Relaxed surfaces of Nb2AlC (P63/mmc)

Miller indices refer to the conventional cell with roughly a = 3.1 Å, c = 13.9 Å. A slab's termination, or an adsorbate's site, needn't be the most stable one. Unless it was free, the lattice is the bulk crystal's, which may come from another functional.

A (10-10) slab (6 Al, 6 C and 12 Nb atoms), relaxed in RPBE:
24
Lattice="3.1335 0 0 0 14.0177 0 0 0 23.8257" pbc="T T F"
Al 1.567 3.504 7.667
Nb 0 1.233 8.477
Nb 0 5.776 8.477
C 1.567 7.128 9.083
C 1.567 13.898 9.083
Nb 0 8.21 10.132
Nb 0 12.816 10.132
Al 0 3.504 10.206
Nb 1.567 1.235 10.992
Nb 1.567 5.774 10.992
Al 1.567 10.513 11.02
C 0 0 11.913
C 0 7.009 11.913
Al 1.567 3.504 12.806
Nb 1.567 8.244 12.834
Nb 1.567 12.783 12.834
Al 0 10.513 13.62
Nb 0 1.202 13.694
Nb 0 5.807 13.694
C 1.567 0.119 14.742
C 1.567 6.889 14.742
Nb 0 8.242 15.349
Nb 0 12.785 15.349
Al 1.567 10.513 16.159

A (10-10) slab with N added as an adsorbate (12 Al, 12 C, 1 N and 24 Nb atoms), relaxed in RPBE with the first 32 atoms held:
49
Lattice="6.267 0 0 0 14.0177 0 0 0 23.8257" pbc="T T F"
Al 1.567 3.504 6.417
Al 4.7 3.504 6.417
Nb 0 1.233 7.227
Nb 3.134 1.233 7.227
Nb 0 5.776 7.227
Nb 3.134 5.776 7.227
C 1.567 7.128 7.833
C 4.7 7.128 7.833
C 1.567 13.898 7.833
C 4.7 13.898 7.833
Nb 0 8.21 8.882
Nb 3.134 8.21 8.882
Nb 0 12.816 8.882
Nb 3.134 12.816 8.882
Al 0 3.504 8.956
Al 3.134 3.504 8.956
Nb 1.567 1.235 9.742
Nb 4.7 1.235 9.742
Nb 1.567 5.774 9.742
Nb 4.7 5.774 9.742
Al 1.567 10.513 9.77
Al 4.7 10.513 9.77
C 0 0 10.663
C 3.134 0 10.663
C 0 7.009 10.663
C 3.134 7.009 10.663
Al 1.567 3.504 11.556
Al 4.7 3.504 11.556
Nb 1.567 8.244 11.584
Nb 4.7 8.244 11.584
Nb 1.567 12.783 11.584
Nb 4.7 12.783 11.584
Nb 3.135 1.206 12.438
Nb 6.265 1.206 12.438
Nb 3.15 5.808 12.435
Nb 6.249 5.807 12.435
Al 0.026 10.495 12.387
Al 3.108 10.496 12.388
C 1.566 6.869 13.388
C 1.567 0.137 13.49
C 4.7 0.132 13.496
C 4.7 6.891 13.489
Nb 3.134 12.804 14.088
Nb 6.266 12.804 14.088
Nb 0.074 8.227 14.19
Nb 3.057 8.228 14.191
Al 4.701 10.547 14.807
Al 1.567 10.66 15.087
N 1.566 8.832 15.463

A (10-10) slab with N added as an adsorbate (12 Al, 12 C, 1 N and 24 Nb atoms), relaxed in RPBE with the first 32 atoms held:
49
Lattice="6.267 0 0 0 14.0177 0 0 0 23.8257" pbc="T T F"
Al 1.567 3.504 6.417
Al 4.7 3.504 6.417
Nb 0 1.233 7.227
Nb 3.134 1.233 7.227
Nb 0 5.776 7.227
Nb 3.134 5.776 7.227
C 1.567 7.128 7.833
C 4.7 7.128 7.833
C 1.567 13.898 7.833
C 4.7 13.898 7.833
Nb 0 8.21 8.882
Nb 3.134 8.21 8.882
Nb 0 12.816 8.882
Nb 3.134 12.816 8.882
Al 0 3.504 8.956
Al 3.134 3.504 8.956
Nb 1.567 1.235 9.742
Nb 4.7 1.235 9.742
Nb 1.567 5.774 9.742
Nb 4.7 5.774 9.742
Al 1.567 10.513 9.77
Al 4.7 10.513 9.77
C 0 0 10.663
C 3.134 0 10.663
C 0 7.009 10.663
C 3.134 7.009 10.663
Al 1.567 3.504 11.556
Al 4.7 3.504 11.556
Nb 1.567 8.244 11.584
Nb 4.7 8.244 11.584
Nb 1.567 12.783 11.584
Nb 4.7 12.783 11.584
Nb 3.134 1.183 12.421
Nb 3.134 5.824 12.42
Al 0 10.513 12.357
Al 3.134 10.513 12.368
Nb 0 1.337 12.476
Nb 0 5.671 12.476
N 0 3.502 12.724
C 1.56 0.135 13.479
C 4.707 0.135 13.479
C 1.56 6.873 13.48
C 4.707 6.873 13.48
Nb 0 8.224 14.069
Nb 3.134 8.228 14.098
Nb 0 12.801 14.069
Nb 3.134 12.798 14.098
Al 1.553 10.513 14.887
Al 4.714 10.513 14.887
